Relaxed surfaces of Te5Ca4In2 (P-3m1)

Miller indices refer to the conventional cell with roughly a = 4.5 Å, c = 20.2 Å. A slab's termination, or an adsorbate's site, needn't be the most stable one. Unless it was free, the lattice is the bulk crystal's, which may come from another functional.

A (0001) slab (4 Ca, 2 In and 5 Te atoms), relaxed in r2SCAN:
11
Lattice="4.4898 0 0 -2.2449 3.8883 0 0 0 33.532" pbc="T T F"
In 0 2.592 7.517
Te 2.245 1.296 9.357
Ca 0 0 11.221
Te 0 2.592 13.067
Ca 2.245 1.296 14.916
Te 0 0 16.766
Ca 0 2.592 18.616
Te 2.245 1.296 20.465
Ca 0 0 22.311
Te 0 2.592 24.175
In 2.245 1.296 26.015

A (01-13) slab (16 Ca, 8 In and 20 Te atoms), relaxed in r2SCAN:
44
Lattice="4.4898 0 0 -2.2449 24.091 0 0 0 27.603" pbc="T T F"
In 2.245 11.138 7.678
Te 0 13.325 7.877
Te 0 17.746 8.239
Ca 2.245 15.539 8.285
Te 0 22.174 8.633
Ca 2.245 19.938 8.655
Te 2.245 2.524 9.048
Ca 0 0.279 9.059
Ca 0 4.708 9.496
Te 2.245 6.972 9.503
In 0 9.129 9.771
In 0 12.897 11.005
Te 2.245 15.134 11.354
Ca 0 17.395 11.464
Te 2.245 19.617 11.742
Ca 0 21.855 11.842
Te 2.245 24.075 12.149
Ca 2.245 2.223 12.262
Te 0 4.44 12.577
Ca 2.245 6.701 12.674
Te 0 8.938 12.933
In 2.245 11.184 13.094
In 2.245 14.79 14.509
Te 0 17.036 14.67
Ca 2.245 19.273 14.929
Te 0 21.534 15.026
Ca 2.245 23.751 15.341
Te 2.245 1.899 15.454
Ca 0 4.119 15.761
Te 2.245 6.357 15.861
Ca 0 8.579 16.139
Te 2.245 10.84 16.249
In 0 13.077 16.598
In 0 16.845 17.832
Te 2.245 19.002 18.1
Ca 0 21.265 18.107
Ca 2.245 1.603 18.544
Te 2.245 23.449 18.555
Ca 2.245 6.036 18.948
Te 0 3.799 18.97
Ca 2.245 10.435 19.318
Te 0 8.228 19.364
Te 0 12.648 19.726
In 2.245 14.836 19.925

A (01-14) slab (16 Ca, 8 In and 20 Te atoms), relaxed in r2SCAN:
44
Lattice="4.4898 0 0 0 26.1955 0 0 0 24.9682" pbc="T T F"
In 0 8.738 7.332
Te 2.245 6.542 7.454
Te 2.245 2.091 7.572
Ca 0 4.324 7.723
Te 2.245 23.834 7.739
Te 2.245 19.396 7.914
Ca 0 26.073 7.871
Ca 0 21.627 8.048
Te 2.245 14.965 8.125
In 0 12.759 8.234
Ca 0 17.214 8.224
In 2.245 11.209 10.534
Ca 2.245 6.728 10.603
Te 0 9.029 10.586
Ca 2.245 2.23 10.79
Te 0 4.478 10.819
Ca 2.245 23.945 10.959
Te 0 26.186 10.974
Ca 2.245 19.471 11.151
Te 0 21.703 11.155
In 2.245 14.936 11.287
Te 0 17.209 11.322
Te 2.245 11.295 13.646
In 0 13.568 13.681
Te 2.245 6.801 13.813
Ca 0 9.033 13.817
Te 2.245 2.318 13.994
Ca 0 4.559 14.009
Te 2.245 24.026 14.149
Ca 0 0.079 14.178
In 0 17.295 14.434
Te 2.245 19.475 14.382
Ca 0 21.776 14.365
Ca 2.245 11.29 16.744
In 2.245 15.745 16.734
Te 0 13.539 16.843
Ca 2.245 6.877 16.92
Ca 2.245 2.431 17.097
Te 0 9.108 17.054
Te 0 4.67 17.23
Ca 2.245 24.18 17.245
Te 0 0.217 17.396
Te 0 21.962 17.515
In 2.245 19.766 17.636
